Relaxed structures from a DFT study of Ti on Ta's site at the 1/2⟨111⟩ edge dislocation in Ta (Im-3m)

They can include metastable forms and reference structures, such as a clean host or a free molecule. Learned potentials proposed many of the starting structures, and made any amorphous part.

The defect in the perfect supercell (Ta215Ti), relaxed in PBEsol with the first 40 atoms held:
216
Lattice="22.7373 0 0 11.3687 20.8855 4.0194 0 0 8.0389" pbc="T T T"
Ta 14.211 0 0
Ta 15.158 0 2.68
Ta 15.158 9.283 2.68
Ta 9.474 13.924 2.68
Ta 12.316 13.924 2.68
Ta 15.158 13.924 2.68
Ta 18 13.924 2.68
Ta 14.211 2.321 4.019
Ta 14.211 6.962 4.019
Ta 14.211 11.603 4.019
Ta 22.737 16.244 4.019
Ta 25.58 16.244 4.019
Ta 28.422 16.244 4.019
Ta 13.263 0 5.359
Ta 13.263 9.283 5.359
Ta 10.421 13.924 5.359
Ta 13.263 13.924 5.359
Ta 16.106 13.924 5.359
Ta 18.948 13.924 5.359
Ta 24.632 18.565 5.359
Ta 27.474 18.565 5.359
Ta 12.316 11.603 6.699
Ta 15.158 11.603 6.699
Ta 20.843 16.244 6.699
Ta 23.685 16.244 6.699
Ta 26.527 16.244 6.699
Ta 29.369 16.244 6.699
Ta 14.211 9.283 8.039
Ta 11.369 13.924 8.039
Ta 14.211 13.924 8.039
Ta 17.053 13.924 8.039
Ta 25.58 18.565 8.039
Ta 13.263 11.603 9.379
Ta 16.106 11.603 9.379
Ta 21.79 16.244 9.379
Ta 24.632 16.244 9.379
Ta 27.474 16.244 9.379
Ta 30.316 16.244 9.379
Ta 23.685 18.565 10.719
Ta 26.527 18.565 10.719
Ta 2.842 0.002 0
Ta 5.682 0.004 0.001
Ta 8.526 0.001 0
Ta 11.368 0 0
Ta 17.053 0 0
Ta 19.896 0.001 0
Ta 1.895 2.319 1.341
Ta 4.728 2.332 1.334
Ta 7.575 2.322 1.34
Ta 10.42 2.321 1.339
Ta 13.263 2.321 1.339
Ta 16.106 2.321 1.339
Ta 18.949 2.321 1.341
Ta 21.791 2.322 1.34
Ta 7.575 6.96 1.34
Ta 10.42 6.961 1.34
Ta 13.263 6.962 1.339
Ta 16.106 6.962 1.34
Ta 18.949 6.962 1.34
Ta 21.792 6.961 1.34
Ta 24.633 6.962 1.341
Ta 0.947 0.001 2.679
Ta 3.789 0.005 2.678
Ta 6.632 0 2.681
Ta 9.473 0.001 2.679
Ta 12.315 0 2.68
Ta 18.001 0 2.68
Ta 20.843 0.002 2.68
Ta 3.788 4.641 2.685
Ta 6.631 4.641 2.678
Ta 9.472 4.641 2.681
Ta 12.316 4.641 2.679
Ta 15.159 4.641 2.68
Ta 18.002 4.641 2.68
Ta 20.845 4.641 2.679
Ta 23.693 4.642 2.666
Ta 6.632 9.282 2.68
Ta 9.473 9.281 2.68
Ta 12.315 9.282 2.679
Ta 18.001 9.283 2.68
Ta 20.843 9.281 2.68
Ta 23.685 9.281 2.679
Ta 26.526 9.277 2.678
Ta 20.843 13.923 2.68
Ta 23.685 13.922 2.68
Ta 26.527 13.923 2.679
Ta 29.369 13.923 2.679
Ta 2.842 2.322 4.02
Ta 5.681 2.324 4.02
Ta 8.525 2.322 4.019
Ta 11.368 2.321 4.019
Ta 17.053 2.321 4.019
Ta 19.896 2.321 4.02
Ta 22.741 2.324 4.019
Ta 5.681 6.959 4.019
Ta 8.525 6.961 4.019
Ta 11.368 6.962 4.019
Ta 17.053 6.962 4.02
Ta 19.896 6.961 4.019
Ta 22.741 6.959 4.019
Ta 25.579 6.96 4.019
Ta 8.526 11.602 4.019
Ta 11.368 11.603 4.02
Ta 17.053 11.603 4.019
Ta 19.895 11.603 4.019
Ta 22.738 11.601 4.019
Ta 25.579 11.601 4.019
Ta 28.42 11.601 4.019
Ta 11.368 16.245 4.02
Ta 14.211 16.245 4.019
Ta 17.053 16.245 4.019
Ta 19.895 16.245 4.02
Ta 31.264 16.244 4.019
Ta 1.896 0.005 5.36
Ta 4.737 0.002 5.359
Ta 7.578 0.002 5.359
Ta 10.421 0 5.359
Ta 16.106 0 5.359
Ta 18.949 0.001 5.359
Ta 21.789 0 5.359
Ta 4.728 4.641 5.372
Ta 7.576 4.641 5.36
Ta 10.42 4.641 5.359
Ta 13.263 4.641 5.358
Ta 16.106 4.641 5.36
Ta 18.949 4.641 5.358
Ta 21.79 4.641 5.361
Ta 24.633 4.641 5.354
Ta 7.578 9.28 5.359
Ta 10.42 9.282 5.359
Ta 16.106 9.283 5.359
Ta 18.949 9.281 5.359
Ta 21.789 9.283 5.358
Ta 24.633 9.277 5.361
Ta 27.474 9.281 5.359
Ta 7.579 13.923 5.36
Ta 21.79 13.923 5.359
Ta 24.632 13.923 5.359
Ta 27.474 13.923 5.359
Ta 10.421 18.566 5.359
Ta 13.264 18.566 5.359
Ta 16.106 18.566 5.359
Ta 18.947 18.566 5.359
Ta 21.789 18.565 5.359
Ta 30.316 18.565 5.359
Ta 3.789 2.32 6.698
Ta 6.63 2.322 6.699
Ta 9.473 2.321 6.698
Ta 12.316 2.321 6.699
Ta 15.158 2.321 6.699
Ta 18.002 2.321 6.699
Ta 20.846 2.323 6.699
Ta 23.693 2.333 6.705
Ta 3.789 6.963 6.697
Ta 6.63 6.96 6.699
Ta 9.473 6.962 6.698
Ta 12.316 6.961 6.699
Ta 15.158 6.962 6.699
Ta 18.002 6.962 6.699
Ta 20.846 6.96 6.699
Ta 23.694 6.95 6.705
Ta 6.631 11.601 6.699
Ta 9.474 11.603 6.699
Ta 18.001 11.603 6.699
Ta 20.843 11.602 6.699
Ta 23.685 11.602 6.699
Ta 26.527 11.602 6.699
Ta 9.474 16.245 6.699
Ta 12.316 16.245 6.7
Ta 15.159 16.245 6.699
Ta 18.001 16.245 6.699
Ta 0.002 0.004 8.039
Ti 2.841 4.641 8.038
Ta 5.685 4.64 8.039
Ta 8.526 4.641 8.039
Ta 11.367 4.641 8.038
Ta 14.211 4.641 8.039
Ta 17.054 4.641 8.039
Ta 19.896 4.641 8.038
Ta 22.736 4.642 8.039
Ta 5.683 9.279 8.039
Ta 8.525 9.281 8.039
Ta 11.368 9.282 8.039
Ta 17.054 9.282 8.039
Ta 19.896 9.281 8.039
Ta 22.739 9.279 8.038
Ta 25.58 9.28 8.039
Ta 8.527 13.924 8.039
Ta 19.896 13.923 8.039
Ta 22.738 13.923 8.039
Ta 25.579 13.923 8.039
Ta 28.422 13.923 8.038
Ta 11.37 18.567 8.039
Ta 14.211 18.567 8.039
Ta 17.052 18.567 8.039
Ta 19.895 18.565 8.039
Ta 22.737 18.565 8.04
Ta 28.422 18.565 8.039
Ta 31.265 18.565 8.039
Ta 4.728 6.949 9.373
Ta 7.578 11.602 9.378
Ta 10.421 11.603 9.379
Ta 18.948 11.603 9.379
Ta 21.79 11.602 9.378
Ta 24.633 11.602 9.378
Ta 27.474 11.601 9.378
Ta 10.421 16.245 9.379
Ta 13.264 16.245 9.379
Ta 16.105 16.245 9.378
Ta 18.947 16.244 9.379
Ta 12.316 18.566 10.719
Ta 15.158 18.566 10.719
Ta 18 18.566 10.719
Ta 20.842 18.565 10.719
Ta 29.369 18.565 10.718
Ta 32.212 18.566 10.719
